Relaxed structures: P-62m Pd2Si(0001) on Fm-3m CeO2(111)

1 cell of Pd2Si(0001) on 3 of CeO2(111), with [11-20] along [1-21]; the film is strained by +2.7% and +2.7% in the plane and −5.1% along its normal. The learned potential PET-MAD placed the film on the substrate, for up to three pairs of terminations. DFT then relaxed up to 6 Å on each side of the interface, with the rest of the substrate held and the rest of the film rigid, and the same atoms of each slab alone.

The strained slab of P-62m Pd2Si(0001) alone (24 Pd and 12 Si atoms), relaxed in r2SCAN+rVV10:
36
Lattice="0 6.6408 0 -5.7511 -3.3204 0 0 0 25.6" pbc="T T F"
Pd -5.532 -1.276 7.045
Pd -2.247 -1.279 7.041
Pd -3.887 2.522 7.041
Si -1.97 1.095 7.373
Si -0.053 4.415 7.376
Si -3.887 -2.225 8.52
Pd -0.345 -0.182 8.656
Pd -3.884 0.325 8.656
Pd -1.683 3.142 8.658
Pd -5.419 -1.34 10.293
Pd -2.355 -1.339 10.299
Pd -3.89 2.645 10.298
Si -1.969 1.099 10.407
Si -0.056 4.413 10.41
Si -3.888 -2.225 11.979
Pd -0.384 -0.203 11.978
Pd -3.884 0.371 11.978
Pd -1.642 3.114 11.979
Pd -5.434 -1.334 13.635
Pd -2.342 -1.333 13.635
Si -1.97 1.094 13.635
Pd -3.885 2.631 13.635
Si -0.052 4.416 13.632
Pd -0.379 -0.205 15.249
Pd -3.89 0.37 15.249
Pd -1.643 3.117 15.249
Si -3.887 -2.226 15.281
Pd -5.471 -1.309 16.89
Pd -2.303 -1.31 16.891
Pd -3.885 2.585 16.894
Si -1.969 1.095 17.09
Si -0.052 4.418 17.092
Pd -0.287 -0.145 18.45
Si -3.886 -2.225 18.537
Pd -3.887 0.257 18.453
Pd -1.735 3.174 18.453

The interface (18 Ce, 36 O, 24 Pd and 12 Si atoms), relaxed in r2SCAN+rVV10:
90
Lattice="0 6.6408 0 -5.7511 -3.3204 0 0 0 44.8" pbc="T T F"
O -3.83 0.001 7.073
O -5.747 3.322 7.073
O -1.913 3.322 7.073
Ce -5.749 1.106 7.828
Ce -1.915 1.106 7.828
Ce -3.832 4.427 7.828
O -5.749 -1.106 8.627
O -1.915 -1.106 8.627
O -3.832 2.215 8.627
O -3.833 -2.213 10.148
O -5.75 1.108 10.148
O -1.916 1.108 10.148
Ce -1.919 -1.105 10.943
Ce -3.836 2.216 10.943
Ce -0.002 2.216 10.943
O -3.834 0 11.718
O 0 0 11.718
O -1.917 3.32 11.718
O -1.917 -1.107 13.28
O -3.834 2.214 13.28
O 0 2.214 13.28
Ce -3.834 0 14.063
Ce 0 0 14.063
Ce -1.917 3.32 14.063
O -3.834 -2.214 14.845
O -1.917 1.107 14.845
O 0 4.427 14.845
O -3.834 0 16.411
O 0 0 16.411
O -1.917 3.32 16.411
Ce -3.834 -2.214 17.193
Ce -1.917 1.107 17.193
Ce 0 4.427 17.193
O -1.917 -1.107 17.976
O -3.834 2.214 17.976
O 0 2.214 17.976
O -5.748 1.105 19.548
O -1.914 1.105 19.548
O -3.838 -2.212 19.584
Ce -3.827 2.222 20.313
Ce -0.004 2.216 20.31
Ce -1.921 5.524 20.313
O -1.877 3.297 21.141
O -3.82 0.063 21.157
O -0.048 6.597 21.156
O -5.707 -1.133 22.675
O -3.806 2.35 22.752
O -2.022 5.441 22.752
Ce -3.816 0.084 23.415
Ce -1.806 3.255 23.439
Ce -0.064 6.583 23.414
O -5.708 1.117 24.21
O -1.906 1.064 24.212
O -4.174 -2.019 24.715
Si -4.865 -1.623 26.188
Pd -1.342 0.513 26.297
Pd -4.972 0.897 26.297
Pd -2.58 3.712 26.402
Si -3.032 1.707 27.779
Si -1.08 5.088 27.797
Pd -3.382 -0.694 27.882
Pd -4.918 3.27 27.881
Pd -0.709 2.612 27.985
Si -4.914 -1.595 29.559
Pd -1.437 0.416 29.573
Pd -4.928 1.03 29.571
Pd -2.688 3.766 29.576
Pd -3.39 -0.691 31.192
Si -3.017 1.737 31.191
Pd -0.731 2.63 31.192
Pd -4.932 3.274 31.192
Si -1.1 5.059 31.189
Si -4.936 -1.582 32.848
Pd -1.431 0.441 32.848
Pd -4.931 1.014 32.848
Pd -2.69 3.757 32.848
Si -3.016 1.738 34.432
Si -1.101 5.061 34.427
Pd -3.398 -0.695 34.499
Pd -0.722 2.627 34.498
Pd -4.933 3.282 34.498
Pd -1.389 0.461 36.123
Pd -4.937 0.968 36.127
Pd -2.726 3.784 36.126
Si -4.934 -1.584 36.279
Si -3.018 1.737 37.464
Si -1.1 5.058 37.47
Pd -3.296 -0.636 37.761
Pd -0.824 2.681 37.761
Pd -4.935 3.165 37.763

The strained slab of P-62m Pd2Si(0001) alone (24 Pd and 12 Si atoms), relaxed in r2SCAN+rVV10:
36
Lattice="0 6.6408 0 -5.7511 -3.3204 0 0 0 25.6" pbc="T T F"
Si -4.936 -1.582 7.058
Pd -1.343 0.492 7.13
Pd -4.937 0.909 7.13
Pd -2.778 3.814 7.131
Si -3.017 1.738 8.482
Si -1.1 5.057 8.484
Pd -3.351 -0.67 8.69
Pd -0.768 2.651 8.69
Pd -4.932 3.229 8.689
Si -4.938 -1.582 10.3
Pd -1.42 0.439 10.361
Pd -4.933 1.003 10.361
Pd -2.695 3.765 10.356
Pd -3.391 -0.691 11.966
Si -3.018 1.736 11.965
Pd -0.732 2.629 11.966
Pd -4.933 3.273 11.965
Si -1.1 5.059 11.963
Si -4.936 -1.583 13.622
Pd -1.432 0.44 13.622
Pd -4.932 1.014 13.622
Pd -2.69 3.756 13.622
Si -3.016 1.738 15.206
Si -1.101 5.06 15.201
Pd -3.399 -0.695 15.273
Pd -0.722 2.626 15.272
Pd -4.934 3.282 15.272
Pd -1.39 0.46 16.897
Pd -4.938 0.968 16.9
Pd -2.727 3.783 16.9
Si -4.935 -1.584 17.052
Si -3.018 1.737 18.238
Si -1.101 5.058 18.244
Pd -3.296 -0.637 18.534
Pd -0.824 2.681 18.534
Pd -4.935 3.164 18.537
